Relaxed structures from a DFT study of HfCl2 adsorbed on Si-terminated HfSi(210) (axes b < c < a)

They can include metastable forms and reference structures, such as a clean host or a free molecule. Learned potentials proposed many of the starting structures, and made any amorphous part.

A slab (Cl2Hf25Si24), relaxed in rev-vdW-DF2 with the first 20 atoms held:
51
Lattice="11.48 0 0 -4.7718 9.3161 0 0 0 22.5" pbc="T T F"
Si 0.788 1.233 6
Si 4.815 4.577 6
Si -1.598 5.891 6
Si 2.429 9.235 6
Hf 9.566 1.217 6.156
Hf 3.223 2.393 6.156
Hf 7.18 5.875 6.156
Hf 0.837 7.051 6.156
Hf 6.514 2.595 6.669
Hf 0.172 3.771 6.669
Hf 4.129 7.253 6.669
Hf -2.214 8.428 6.669
Si 4.923 0.411 6.825
Si 8.95 3.754 6.825
Si 2.537 5.069 6.825
Si 6.564 8.412 6.825
Si 2.329 3.303 8.543
Si 7.395 4.618 8.543
Si -0.057 7.961 8.543
Si 5.009 9.276 8.543
Hf 4.693 4.586 8.748
Hf 2.304 9.303 8.722
Hf 0.732 1.106 8.758
Hf -1.651 5.769 8.757
Hf 4.03 1.342 9.233
Hf 9.17 2.487 9.249
Hf 1.638 5.98 9.231
Si 0.067 3.756 9.35
Hf 6.805 7.139 9.251
Si 4.088 7.15 9.339
Si -2.312 8.421 9.341
Si 6.45 2.529 9.409
Si 2.511 7.977 11.02
Hf 2.229 3.34 11.19
Hf 7.367 4.539 11.201
Hf -0.162 8.008 11.19
Hf 4.921 9.156 11.243
Si -0.169 2.064 11.344
Si -2.524 6.736 11.336
Si 4.949 3.32 11.38
Hf 1.582 0.081 11.62
Hf -0.812 4.726 11.625
Hf 4.351 5.919 11.705
Hf 6.751 1.178 11.755
Si 3.944 1.211 12.028
Si 9.038 2.568 12.046
Si 6.685 7.213 12.043
Si 1.576 5.888 12.129
Hf 2.902 7.893 13.532
Cl 6.677 0.637 14.381
Cl 4.305 6.119 14.421

A slab (Cl2Hf25Si24), relaxed in rev-vdW-DF2 with the first 20 atoms held:
51
Lattice="11.48 0 0 -4.7718 9.3161 0 0 0 22.5" pbc="T T F"
Si 0.788 1.233 6
Si 4.815 4.577 6
Si -1.598 5.891 6
Si 2.429 9.235 6
Hf 9.566 1.217 6.156
Hf 3.223 2.393 6.156
Hf 7.18 5.875 6.156
Hf 0.837 7.051 6.156
Hf 6.514 2.595 6.669
Hf 0.172 3.771 6.669
Hf 4.129 7.253 6.669
Hf -2.214 8.428 6.669
Si 4.923 0.411 6.825
Si 8.95 3.754 6.825
Si 2.537 5.069 6.825
Si 6.564 8.412 6.825
Si 2.329 3.303 8.543
Si 7.395 4.618 8.543
Si -0.057 7.961 8.543
Si 5.009 9.276 8.543
Hf 0.752 1.098 8.732
Hf 4.685 4.607 8.756
Hf -1.666 5.783 8.754
Hf 2.3 9.264 8.756
Hf 4.027 1.335 9.245
Hf 9.169 2.498 9.231
Hf 1.65 6.006 9.229
Hf 6.8 7.137 9.238
Si 4.075 7.179 9.345
Si 6.447 2.517 9.354
Si 0.066 3.799 9.354
Si -2.303 8.425 9.392
Si -0.179 2.064 11.054
Hf 2.223 3.292 11.198
Hf 7.36 4.514 11.194
Hf -0.136 7.976 11.19
Hf 5.003 9.167 11.209
Si 4.934 3.302 11.35
Si 2.578 7.971 11.333
Si -2.511 6.705 11.386
Hf 6.691 1.211 11.614
Hf 4.364 5.89 11.611
Hf 1.545 0.112 11.685
Hf -0.763 4.682 11.769
Si 1.643 5.849 12.009
Si 6.67 7.163 12.038
Si 3.988 1.159 12.06
Si 8.998 2.496 12.071
Hf -0.39 1.929 13.645
Cl -0.333 4.265 14.356
Cl 10.708 0.289 15.267

A slab (Cl2Hf25Si24), relaxed in rev-vdW-DF2 with the first 20 atoms held:
51
Lattice="11.48 0 0 -4.7718 9.3161 0 0 0 22.5" pbc="T T F"
Si 0.788 1.233 6
Si 4.815 4.577 6
Si -1.598 5.891 6
Si 2.429 9.235 6
Hf 9.566 1.217 6.156
Hf 3.223 2.393 6.156
Hf 7.18 5.875 6.156
Hf 0.837 7.051 6.156
Hf 6.514 2.595 6.669
Hf 0.172 3.771 6.669
Hf 4.129 7.253 6.669
Hf -2.214 8.428 6.669
Si 4.923 0.411 6.825
Si 8.95 3.754 6.825
Si 2.537 5.069 6.825
Si 6.564 8.412 6.825
Si 2.329 3.303 8.543
Si 7.395 4.618 8.543
Si -0.057 7.961 8.543
Si 5.009 9.276 8.543
Hf 4.693 4.586 8.748
Hf 2.304 9.303 8.722
Hf 0.732 1.105 8.757
Hf -1.651 5.769 8.757
Hf 4.03 1.341 9.233
Hf 9.17 2.487 9.249
Hf 1.638 5.98 9.231
Si 0.067 3.756 9.35
Hf 6.805 7.14 9.251
Si 4.088 7.15 9.338
Si -2.312 8.421 9.341
Si 6.45 2.528 9.409
Si 2.511 7.977 11.019
Hf 2.229 3.34 11.19
Hf 7.367 4.539 11.201
Hf -0.162 8.008 11.19
Hf 4.921 9.156 11.242
Si -0.169 2.064 11.344
Si -2.524 6.736 11.336
Si 4.95 3.319 11.381
Hf 1.581 0.081 11.62
Hf -0.812 4.725 11.625
Hf 4.351 5.918 11.704
Hf 6.751 1.177 11.755
Si 3.944 1.21 12.028
Si 9.038 2.568 12.047
Si 6.685 7.213 12.043
Si 1.577 5.888 12.129
Hf 2.904 7.894 13.53
Cl 6.677 0.636 14.382
Cl 4.306 6.119 14.418
